Relaxed structures: P-3m1 Ta2C(0001) on Fd-3m LaPt2(111)

3 cells of Ta2C(0001) on 1 of LaPt2(111), with [01-10] along [10-1]; the film is strained by +2.6% and +2.6% in the plane and −1.6% along its normal. The learned potential PET-MAD placed the film on the substrate, for up to three pairs of terminations. DFT then relaxed up to 6 Å on each side of the interface, with the rest of the substrate held and the rest of the film rigid, and the same atoms of each slab alone.

The interface (9 C, 6 La, 12 Pt and 18 Ta atoms), relaxed in r2SCAN+rVV10:
45
Lattice="5.516 0 0 -2.758 4.777 0 0 0 40.32" pbc="T T F"
La -0.005 3.196 6.665
Pt 1.378 0.788 8.171
Pt 4.158 0.794 8.178
Pt 2.763 3.201 8.176
La 0.001 3.188 9.941
Pt 2.758 1.591 10.435
La 5.513 0.003 10.997
Pt 2.758 0 12.683
Pt -1.379 2.389 12.683
Pt 1.379 2.389 12.683
La 2.757 4.776 14.406
Pt -0.003 3.186 14.92
La 2.752 1.595 15.475
Pt -0.013 1.585 17.149
Pt -1.365 3.99 17.149
Pt 1.393 3.958 17.149
La 2.769 1.584 18.749
Pt 2.767 4.757 19.496
Ta -1.84 3.21 21.546
Ta 0.952 4.755 21.548
Ta 0.897 1.561 21.55
C 1.846 0.003 22.761
C 4.593 1.581 22.759
C 1.851 3.169 22.76
Ta 2.767 1.587 23.974
Ta 0.008 3.182 23.99
Ta -2.75 4.771 23.962
Ta 0.924 1.583 26.404
Ta -1.833 3.175 26.404
Ta 0.924 4.768 26.404
C -0.913 1.584 27.622
C 1.844 3.176 27.622
C -0.913 4.768 27.622
Ta 2.765 1.583 28.839
Ta 0.007 3.175 28.839
Ta -2.751 4.768 28.839
Ta 0.929 1.585 31.256
Ta -1.829 3.177 31.256
Ta 0.929 4.769 31.256
C -0.909 1.585 32.445
C 1.849 3.178 32.445
C -0.909 4.77 32.445
Ta 2.767 1.583 33.654
Ta 0.009 3.176 33.654
Ta -2.749 4.768 33.654

The strained slab of P-3m1 Ta2C(0001) alone (9 C and 18 Ta atoms), relaxed in r2SCAN+rVV10:
27
Lattice="5.516 0 0 -2.758 4.777 0 0 0 25.6" pbc="T T F"
Ta 0.922 1.591 6.737
Ta -1.836 3.184 6.737
Ta 0.922 4.776 6.737
C -0.917 1.591 7.911
C 1.841 3.183 7.911
C -0.917 4.776 7.911
Ta 0.004 0.002 9.138
Ta 2.762 1.594 9.138
Ta 0.004 3.186 9.138
Ta 0.921 1.591 11.583
Ta -1.837 3.183 11.583
Ta 0.921 4.775 11.583
C -0.917 1.591 12.801
C 1.841 3.184 12.801
C -0.917 4.776 12.801
Ta 2.761 1.591 14.018
Ta 0.003 3.183 14.018
Ta -2.755 4.776 14.018
Ta 3.683 0 16.435
Ta 0.925 1.593 16.435
Ta -1.833 3.185 16.435
C 1.845 0.001 17.624
C -0.913 1.593 17.624
C 1.845 3.186 17.624
Ta 2.763 1.591 18.833
Ta 0.005 3.184 18.833
Ta -2.753 4.776 18.833

The interface (9 C, 6 La, 12 Pt and 18 Ta atoms), relaxed in r2SCAN+rVV10:
45
Lattice="5.516 0 0 -2.758 4.777 0 0 0 40.32" pbc="T T F"
Pt 1.356 0.787 7.242
Pt 4.162 0.788 7.241
Pt 2.757 3.219 7.246
La -0.003 3.188 8.289
Pt 2.757 1.59 9.422
La 5.512 0.001 9.904
Pt 2.758 0 11.616
Pt -1.379 2.389 11.616
Pt 1.379 2.389 11.616
La 0 0 13.305
Pt -0.003 3.177 13.837
La 2.751 1.599 14.463
Pt -0.034 1.566 16.081
Pt -1.395 4.036 16.062
Pt 1.42 3.976 16.056
La 2.768 1.619 17.947
La 0.001 3.226 18.464
Pt -0.001 0.039 18.753
Ta 3.704 0.029 21.044
Ta 0.918 1.516 21.037
Ta 3.598 3.178 21.045
C 4.583 1.592 22.252
C 1.806 3.165 22.256
C -0.926 4.75 22.251
Ta 2.741 1.579 23.483
Ta -0.017 3.17 23.464
Ta 2.741 4.764 23.468
Ta 0.902 1.579 25.9
Ta 3.66 3.171 25.9
Ta 0.902 4.763 25.9
C 4.58 1.579 27.118
C 1.822 3.172 27.118
C -0.936 4.764 27.118
Ta 2.743 1.579 28.335
Ta -0.015 3.171 28.335
Ta 2.743 4.763 28.335
Ta 0.907 1.58 30.752
Ta 3.665 3.173 30.752
Ta 0.907 4.765 30.752
C 4.585 1.581 31.941
C 1.827 3.173 31.941
C -0.931 4.766 31.941
Ta 2.745 1.579 33.15
Ta -0.013 3.171 33.15
Ta 2.744 4.764 33.15
